Relaxed structures: Fm-3m NbN(100) on Pm-3m LaAlO3(110)

6 cells of NbN(100) on 3 of LaAlO3(110), with [011] along [1-11]; the film is strained by +5.0% and −1.0% in the plane and −0.4% along its normal. The learned potential PET-MAD placed the film on the substrate, for up to three pairs of terminations. DFT then relaxed up to 6 Å on each side of the interface, with the rest of the substrate held and the rest of the film rigid, and the same atoms of each slab alone.

The interface (21 Al, 21 La, 36 N, 36 Nb and 63 O atoms), relaxed in r2SCAN+rVV10:
177
Lattice="3.7748 5.3384 0 -7.5497 5.3384 0 0 0 44.8" pbc="T T F"
O -5.662 4.324 6.894
O -1.887 4.324 6.894
O 1.888 4.324 6.894
O 0.001 2.528 7.795
O -3.774 7.867 7.795
O 0.001 7.867 7.795
La -3.774 5.275 7.859
La 0.001 5.275 7.859
La -3.774 10.614 7.859
Al -1.886 2.825 7.968
Al 1.889 2.824 7.968
Al -1.886 8.163 7.968
O -5.661 6.617 9.103
O -1.886 6.617 9.103
O 1.889 6.617 9.103
O -1.887 3.895 9.42
O 1.887 3.895 9.42
O -1.887 9.234 9.42
O 0 0.019 10.579
La -0.002 2.647 10.604
Al -5.661 5.342 10.578
Al -1.886 5.342 10.578
Al 1.888 5.342 10.578
O -3.774 5.357 10.579
O 0 5.357 10.579
La -3.777 7.986 10.604
La -0.002 7.985 10.604
O -1.887 1.38 11.872
O -5.662 6.718 11.872
O -1.887 6.718 11.872
O -5.66 4.064 11.987
O -1.885 4.064 11.987
O 1.889 4.064 11.987
La 0 0 13.255
O -3.775 2.669 13.255
Al -1.887 2.669 13.255
O 0 2.669 13.255
Al 1.887 2.669 13.255
La -3.775 5.338 13.255
La 0 5.338 13.255
O -3.775 8.008 13.255
Al -1.887 8.008 13.255
O -1.887 1.335 14.589
O -5.662 4.004 14.589
O -1.887 4.004 14.589
O 1.887 4.004 14.589
O -5.662 6.673 14.589
O -1.887 6.673 14.589
O 0 0 15.924
La -3.775 2.669 15.924
La 0 2.669 15.924
Al -5.662 5.338 15.924
O -3.775 5.338 15.924
Al -1.887 5.338 15.924
O 0 5.338 15.924
Al 1.887 5.338 15.924
La -3.775 8.008 15.924
O -1.887 1.335 17.258
O -5.662 4.004 17.258
O -1.887 4.004 17.258
O 1.887 4.004 17.258
O -5.662 6.673 17.258
O -1.887 6.673 17.258
La 0 0 18.593
O -3.775 2.669 18.593
Al -1.887 2.669 18.593
O 0 2.669 18.593
Al 1.887 2.669 18.593
La -3.775 5.338 18.593
La 0 5.338 18.593
O -3.775 8.008 18.593
Al -1.887 8.008 18.593
O 1.878 4.045 19.885
O -5.641 4.057 19.875
O -1.902 4.062 19.877
O -1.871 1.376 19.999
O -5.681 6.703 19.961
O -1.881 6.726 19.984
La 0.01 2.652 21.245
La 0.016 7.992 21.199
Al -5.672 5.334 21.267
Al -1.885 5.338 21.292
Al 1.89 5.32 21.315
O -3.771 5.415 21.281
O 0.004 5.389 21.255
La -3.811 8.01 21.253
O -3.788 10.627 21.282
O -1.884 3.845 22.463
O -5.505 3.902 22.466
O 1.743 3.888 22.486
O -5.777 6.65 22.676
O -1.83 1.296 22.837
O -1.82 6.554 22.758
O -3.767 7.875 23.715
Al -1.926 8.044 23.8
Al -1.933 2.792 23.974
Al 1.996 2.839 23.974
La -3.887 5.319 23.978
La 0.027 5.3 24.014
La 0.149 0.22 24.158
O -0.037 7.789 24.296
O 0.008 2.688 24.389
O -2.003 4.365 24.896
O 2.048 4.473 24.917
O -2.114 9.344 24.981
N -1.861 2.168 26.693
N 0.03 5.035 26.734
N -2.423 6.765 26.709
Nb 0.271 2.752 26.92
N -4.15 4.298 26.897
N -6.912 5.832 26.893
Nb -0.281 7.427 26.944
Nb -1.978 4.399 26.951
Nb 2.12 5.132 26.982
Nb -4.532 6.515 27.025
N -4.909 8.504 27.023
Nb -2.476 8.978 26.967
Nb -1.748 2.356 28.944
Nb 0.232 4.933 28.937
Nb -6.912 6.035 28.961
Nb -2.493 6.893 28.996
N 0.525 2.826 29.107
Nb -4.124 3.975 29.058
N -1.996 4.647 29.116
N 2.367 5.421 29.141
N -4.679 6.215 29.137
N -0.189 7.1 29.086
N -2.585 9.16 29.097
Nb -4.697 8.472 29.187
N -1.857 2.208 31.208
N 0.127 4.843 31.218
N -6.718 5.936 31.23
N -2.339 6.792 31.235
N -4.361 3.904 31.264
Nb -2.205 4.512 31.278
Nb 2.428 5.274 31.319
Nb -4.429 6.135 31.348
N -4.981 8.375 31.318
Nb -2.823 9.108 31.256
Nb 0.251 2.66 31.355
Nb -0.2 6.971 31.378
Nb -1.7 2.4 33.452
N 0.502 2.845 33.452
Nb -4.217 4.18 33.452
N -2.015 4.624 33.452
Nb 0.187 5.069 33.452
N 2.389 5.514 33.452
Nb -6.733 5.959 33.452
N -4.531 6.404 33.452
Nb -2.329 6.849 33.452
N -0.127 7.294 33.452
Nb -4.846 8.628 33.452
N -2.644 9.073 33.452
N -1.685 2.416 35.604
N -4.202 4.196 35.604
N 0.202 5.085 35.604
N -6.718 5.975 35.604
N -2.314 6.865 35.604
N -4.831 8.644 35.604
Nb 0.517 2.861 35.766
Nb -2 4.64 35.766
Nb 2.405 5.53 35.766
Nb -4.516 6.42 35.766
Nb -0.112 7.309 35.766
Nb -2.629 9.089 35.766
Nb -1.698 2.4 37.686
Nb -4.215 4.18 37.686
Nb 0.189 5.07 37.686
Nb -6.732 5.959 37.686
Nb -2.328 6.849 37.686
Nb -4.844 8.629 37.686
N 0.506 2.846 37.948
N -2.011 4.626 37.948
N 2.393 5.516 37.948
N -4.527 6.405 37.948
N -0.124 7.295 37.948
N -2.64 9.075 37.948

The strained slab of Fm-3m NbN(100) alone (36 N and 36 Nb atoms), relaxed in r2SCAN+rVV10:
72
Lattice="3.7748 5.3384 0 -7.5497 5.3384 0 0 0 25.6" pbc="T T F"
N -6.302 6.358 7.128
N 0.579 5.324 7.18
N -2.031 7.17 7.151
N -4.458 8.942 7.173
N -1.393 2.631 7.406
N -3.897 4.408 7.352
Nb 0.933 3.205 7.506
Nb -1.665 4.954 7.536
Nb 2.929 5.856 7.495
Nb -4.12 6.74 7.497
Nb 0.046 7.345 7.494
Nb -2.308 9.544 7.482
Nb 0.505 5.139 9.443
Nb -6.497 6.068 9.416
Nb -2.134 7.022 9.42
Nb -4.61 8.826 9.447
Nb -3.796 4.28 9.54
N 2.629 5.765 9.546
N 0.081 7.381 9.527
N -2.315 9.226 9.534
Nb -1.562 2.693 9.581
N 0.717 2.942 9.576
N -1.678 4.881 9.647
N -4.295 6.543 9.568
N -1.308 2.782 11.739
N -3.813 4.489 11.719
N 0.513 5.257 11.675
N -6.475 6.137 11.665
N -2.018 7.175 11.655
Nb 0.265 7.532 11.725
N -4.441 9.005 11.668
Nb 0.996 3.02 11.779
Nb -1.627 5.066 11.839
Nb 2.59 5.902 11.773
Nb -4.283 6.783 11.779
Nb -2.188 9.346 11.8
Nb -1.521 2.457 13.884
N 0.681 2.902 13.884
Nb -4.037 4.237 13.884
N -1.835 4.681 13.884
Nb 0.367 5.126 13.884
N 2.569 5.571 13.884
Nb -6.554 6.016 13.884
N -4.352 6.461 13.884
Nb -2.15 6.906 13.884
N 0.052 7.351 13.884
Nb -4.667 8.685 13.884
N -2.465 9.13 13.884
N -1.506 2.473 16.037
N -4.022 4.252 16.037
N 0.382 5.142 16.037
N -6.539 6.032 16.037
N -2.135 6.922 16.037
N -4.651 8.701 16.037
Nb 0.696 2.917 16.198
Nb -1.82 4.697 16.198
Nb 2.584 5.587 16.198
Nb -4.337 6.476 16.198
Nb 0.067 7.366 16.198
Nb -2.449 9.146 16.198
Nb -1.519 2.457 18.118
Nb -4.036 4.237 18.118
Nb 0.368 5.126 18.118
Nb -6.552 6.016 18.118
Nb -2.148 6.906 18.118
Nb -4.665 8.685 18.118
N 0.685 2.903 18.381
N -1.831 4.683 18.381
N 2.572 5.572 18.381
N -4.348 6.462 18.381
N 0.056 7.352 18.381
N -2.461 9.131 18.381
